Relaxed surfaces of CdCa2O3 (C2/m)

Miller indices refer to the conventional cell with roughly a = 5.9 Å, b = 10.1 Å, c = 5.9 Å, beta = 109.5°. A slab's termination, or an adsorbate's site, needn't be the most stable one. Unless it was free, the lattice is the bulk crystal's, which may come from another functional.

A (10-1) slab (20 Ca, 10 Cd and 30 O atoms), relaxed in r2SCAN:
60
Lattice="6.712 0 0 0 10.1218 0 0 0 24.5634" pbc="T T F"
O 1.674 0 7.543
O 5.052 0 7.544
Ca 3.355 1.698 7.496
O 1.68 3.368 7.537
Ca 0.011 5.061 7.537
O 1.68 6.754 7.537
Ca 3.355 8.424 7.496
Cd 0.005 1.676 7.597
O 5.026 3.379 7.555
Ca 3.35 5.061 7.564
O 5.026 6.743 7.555
Cd 0.005 8.446 7.597
O 3.385 1.674 9.846
O 3.385 8.448 9.846
Ca 1.703 0 9.905
Ca 5.048 0 9.903
O 0.009 1.673 9.949
Ca 5.052 3.349 9.894
Cd 1.699 3.37 9.895
O 3.398 5.061 9.884
O 6.709 5.061 9.887
Cd 1.699 6.751 9.895
Ca 5.052 6.773 9.894
O 0.009 8.449 9.949
O 1.717 0 12.284
O 5.069 0 12.28
Ca 0.037 1.704 12.282
Cd 3.393 1.686 12.282
O 1.713 3.383 12.289
O 5.073 3.383 12.275
Ca 0.037 5.061 12.282
Ca 3.393 5.061 12.282
O 1.713 6.739 12.289
O 5.073 6.739 12.275
Ca 0.037 8.418 12.282
Cd 3.393 8.436 12.282
O 0.065 1.673 14.614
O 0.065 8.449 14.614
Ca 1.738 0 14.661
Ca 5.083 0 14.659
O 3.4 1.674 14.717
Ca 1.734 3.349 14.669
Cd 5.087 3.37 14.669
O 0.077 5.061 14.677
O 3.388 5.061 14.679
Ca 1.734 6.773 14.669
Cd 5.087 6.751 14.669
O 3.4 8.448 14.717
O 1.734 0 17.02
O 5.112 0 17.02
Cd 0.069 1.676 16.966
O 1.76 3.379 17.008
O 5.106 3.368 17.027
Ca 0.063 5.061 17.026
Ca 3.436 5.061 16.999
O 1.76 6.743 17.008
O 5.106 6.754 17.027
Cd 0.069 8.446 16.966
Ca 3.431 1.698 17.067
Ca 3.431 8.424 17.067

A (131) slab (20 Ca, 10 Cd and 30 O atoms), relaxed in r2SCAN:
60
Lattice="7.5119 0 0 2.965 9.0437 0 0 0 24.5657" pbc="T T F"
Ca 1.86 1.878 7.496
O 2.595 4.138 7.545
Ca 7.824 4.884 7.518
O 5.606 5.649 7.535
Ca 3.359 6.409 7.527
Ca 6.369 7.92 7.543
O 4.092 8.672 7.532
Cd 6.381 0.381 7.607
O 4.133 1.132 7.553
O 7.102 2.626 7.551
Cd 4.857 3.382 7.599
O 8.595 7.152 7.556
O 1.883 1.902 9.847
Ca 4.118 1.142 9.902
Ca 7.138 2.637 9.914
Ca 2.63 4.142 9.896
O 7.888 4.895 9.853
Cd 5.623 5.658 9.893
O 3.344 6.402 9.874
Ca 8.617 7.162 9.895
O 6.379 7.932 9.878
Cd 4.101 8.679 9.889
O 6.373 0.385 9.965
O 4.873 3.379 9.95
Ca 6.419 0.384 12.314
O 4.153 1.137 12.285
Cd 1.896 1.896 12.288
O 7.15 2.646 12.293
Ca 4.892 3.404 12.283
O 2.634 4.162 12.273
Cd 7.888 4.912 12.278
O 5.631 5.671 12.281
Ca 3.366 6.424 12.252
O 8.63 7.177 12.278
Ca 6.375 7.926 12.283
O 4.119 8.675 12.288
O 4.912 3.429 14.615
O 3.411 6.423 14.601
O 6.44 0.406 14.692
Cd 4.161 1.15 14.673
O 1.896 1.913 14.712
Ca 7.155 2.666 14.669
Ca 2.646 4.171 14.651
O 7.901 4.906 14.719
Ca 5.666 5.666 14.664
Cd 8.648 7.173 14.677
O 6.37 7.92 14.687
Ca 4.132 8.69 14.671
Ca 6.425 0.399 17.039
O 4.178 1.159 17.03
Ca 1.96 1.924 17.047
O 7.189 2.67 17.021
Cd 4.927 3.426 16.967
O 2.682 4.183 17.015
O 5.651 5.676 17.012
Cd 3.403 6.427 16.959
O 8.657 7.18 17.034
Ca 6.38 7.932 17.023
O 4.154 8.7 17.01
Ca 7.924 4.931 17.07
